Relaxed structures from a DFT study of W on Si's site in free-standing monolayer WSi2N4

They can include metastable forms and reference structures, such as a clean host or a free molecule. Learned potentials proposed many of the starting structures, and made any amorphous part.

A slab (N144Si71W37, charge -2, net moment 2 μB), relaxed in rev-vdW-DF2:
252
Lattice="17.4433 0 0 -8.7216 15.1063 0 0 0 23" pbc="T T F"
N 7.269 5.875 7.846
N 10.178 5.874 7.845
N 8.723 8.395 7.845
N 11.631 8.394 7.85
N 1.454 0.84 7.873
N 4.363 0.838 7.86
N 7.269 0.839 7.859
N 10.179 0.839 7.86
N 13.087 0.839 7.871
N 15.989 0.839 7.871
N 0.001 3.357 7.873
N 2.907 3.357 7.865
N 5.813 3.357 7.858
N 8.724 3.356 7.851
N 11.635 3.356 7.86
N 14.542 3.355 7.875
N -1.45 5.871 7.87
N 1.454 5.877 7.86
N 4.36 5.874 7.858
N 13.088 5.872 7.859
N -2.905 8.39 7.86
N 0.001 8.391 7.866
N 2.907 8.393 7.859
N 5.815 8.395 7.851
N -4.361 10.913 7.86
N -1.454 10.91 7.863
N 1.454 10.911 7.863
N 4.363 10.913 7.86
N 7.27 10.916 7.86
N 10.175 10.916 7.859
N -5.816 13.433 7.871
N -2.908 13.43 7.866
N 0.001 13.428 7.863
N 2.91 13.43 7.866
N 5.817 13.431 7.871
N 8.723 13.434 7.875
Si 0 1.679 8.387
Si 2.91 1.679 8.38
Si 5.814 1.679 8.375
Si 8.723 1.678 8.368
Si 11.633 1.678 8.377
Si 14.54 1.678 8.391
Si -1.449 4.194 8.395
Si 1.455 4.198 8.38
Si 4.36 4.196 8.38
Si 7.268 4.196 8.362
Si 10.178 4.195 8.361
Si 13.088 4.194 8.379
Si -2.903 6.711 8.376
Si 0.003 6.711 8.384
Si 2.907 6.713 8.375
Si 5.814 6.714 8.362
Si 8.723 6.715 8.354
Si 11.632 6.713 8.36
Si -4.359 9.233 8.366
Si -1.452 9.23 8.375
Si 1.454 9.23 8.375
Si 4.361 9.233 8.368
Si 7.269 9.235 8.361
Si 10.176 9.235 8.36
Si 0 11.75 8.375
Si -5.815 11.755 8.376
Si -2.907 11.752 8.375
Si 2.909 11.75 8.375
Si 5.816 11.753 8.377
Si 8.723 11.755 8.379
Si -7.267 14.272 8.395
Si -4.362 14.271 8.384
Si -1.454 14.268 8.375
Si 1.455 14.268 8.375
Si 4.364 14.269 8.385
Si 7.269 14.271 8.391
N -0.009 1.673 10.117
N 2.924 1.673 10.112
N 5.814 1.679 10.11
N 8.722 1.677 10.104
N 11.632 1.677 10.113
N 14.536 1.677 10.128
N -1.451 4.195 10.132
N 1.457 4.213 10.112
N 4.361 4.197 10.116
N 7.27 4.198 10.098
N 10.18 4.196 10.097
N 13.09 4.193 10.116
N -2.903 6.71 10.112
N 0.001 6.708 10.12
N 2.908 6.713 10.11
N 5.816 6.715 10.098
N 8.725 6.716 10.09
N 11.632 6.713 10.096
N -4.357 9.234 10.102
N -1.451 9.231 10.112
N 1.453 9.23 10.112
N 4.36 9.233 10.104
N 7.27 9.236 10.097
N 10.176 9.235 10.096
N 0 11.749 10.112
N -5.816 11.755 10.112
N -2.907 11.752 10.112
N 2.907 11.75 10.112
N 5.815 11.753 10.113
N 8.723 11.758 10.116
N -7.268 14.27 10.132
N -4.365 14.271 10.12
N -1.455 14.267 10.112
N 1.454 14.266 10.112
N 4.364 14.269 10.122
N 7.267 14.268 10.128
W 1.47 2.527 11.337
W 8.725 5.038 11.345
W 7.272 7.555 11.345
W 10.177 7.554 11.346
W 2.907 0.01 11.389
W 5.812 0.004 11.369
W 8.72 0.001 11.363
W 11.628 0 11.37
W 14.537 0.001 11.389
W 4.363 2.519 11.377
W 7.269 2.52 11.356
W 10.174 2.519 11.356
W 13.083 2.516 11.378
W 15.983 2.517 11.387
W -2.903 5.035 11.38
W 0.008 5.03 11.389
W 2.909 5.037 11.377
W 5.818 5.038 11.358
W 11.631 5.036 11.354
W 1.456 7.55 11.369
W -4.361 7.554 11.352
W -1.451 7.551 11.369
W 4.364 7.553 11.356
W -5.814 10.07 11.352
W -2.906 10.072 11.363
W 0.001 10.07 11.366
W 2.907 10.069 11.363
W 5.815 10.069 11.355
W 8.723 10.072 11.354
W -7.266 12.592 11.38
W -4.361 12.592 11.369
W -1.454 12.59 11.366
W 1.453 12.588 11.366
W 4.36 12.588 11.37
W 7.267 12.59 11.378
W 8.718 15.101 11.387
N 0.019 1.69 12.581
N 2.903 1.696 12.631
N 5.825 1.686 12.615
N 8.72 1.683 12.61
N 11.614 1.682 12.615
N 14.529 1.677 12.649
N 1.466 4.184 12.631
N 4.376 4.205 12.633
N 7.282 4.204 12.601
N 10.174 4.202 12.602
N 13.072 4.201 12.619
N -2.919 6.725 12.612
N 0.002 6.714 12.626
N 2.919 6.719 12.614
N 5.828 6.722 12.6
N 8.726 6.717 12.597
N 11.625 6.717 12.602
N -4.364 9.23 12.606
N -1.454 9.232 12.619
N 1.455 9.231 12.618
N 4.364 9.228 12.61
N 7.272 9.228 12.602
N 10.176 9.227 12.602
N -5.811 11.734 12.612
N -2.907 11.749 12.619
N -0.001 11.749 12.619
N 2.905 11.746 12.619
N 5.811 11.735 12.615
N 8.72 11.738 12.619
N -4.36 14.268 12.626
N -1.453 14.269 12.618
N 1.449 14.267 12.619
N 4.353 14.263 12.628
N 7.263 14.262 12.649
N -1.452 4.196 12.663
N -7.267 14.268 12.663
Si 7.288 4.2 14.343
Si 10.174 4.198 14.345
Si 5.827 6.73 14.343
Si 8.726 6.716 14.338
Si 11.626 6.715 14.344
Si -4.36 9.232 14.348
Si 7.268 9.229 14.344
Si 10.175 9.228 14.344
Si 14.528 1.649 14.426
Si 5.789 1.683 14.367
Si 8.706 1.678 14.354
Si 11.604 1.674 14.36
Si 2.755 1.794 14.437
Si 1.478 4.007 14.437
Si -1.507 4.242 14.442
Si 4.419 4.23 14.397
Si 13.066 4.193 14.364
Si -2.922 6.739 14.354
Si 0.026 6.678 14.382
Si 2.899 6.69 14.367
Si -1.448 9.225 14.364
Si 1.452 9.219 14.364
Si 4.353 9.219 14.354
Si -5.8 11.724 14.354
Si -0.004 11.747 14.363
Si 2.899 11.742 14.363
Si 5.798 11.729 14.36
Si 8.71 11.737 14.364
Si -2.91 11.758 14.364
Si -7.256 14.198 14.441
Si -4.38 14.308 14.382
Si -1.465 14.273 14.364
Si 1.443 14.264 14.363
Si 4.353 14.262 14.38
Si 7.238 14.274 14.426
W 0.203 1.796 14.481
N 4.35 0.874 14.847
N 1.478 5.849 14.847
N 7.281 5.882 14.844
N 10.174 5.878 14.847
N 8.724 8.39 14.847
N 11.627 8.391 14.849
N 7.264 0.842 14.859
N 10.15 0.836 14.861
N 13.017 0.832 14.869
N 5.871 3.366 14.857
N 8.732 3.36 14.852
N 11.607 3.358 14.858
N 14.483 3.359 14.89
N -1.494 5.943 14.867
N 4.397 5.919 14.856
N 13.069 5.883 14.853
N -2.917 8.41 14.861
N 0.002 8.386 14.865
N 2.908 8.387 14.859
N 5.822 8.4 14.852
N -4.351 10.893 14.861
N -1.456 10.909 14.864
N 1.446 10.903 14.864
N 4.346 10.89 14.861
N 7.258 10.891 14.858
N 10.176 10.894 14.853
N -5.775 13.359 14.867
N -2.912 13.433 14.865
N -0.009 13.425 14.864
N 2.888 13.417 14.868
N 5.776 13.375 14.869
N 8.697 13.38 14.89
N 15.794 0.726 15.042
N 3.065 3.448 15.027
N 1.646 0.611 15.155
N -0.101 3.639 15.155
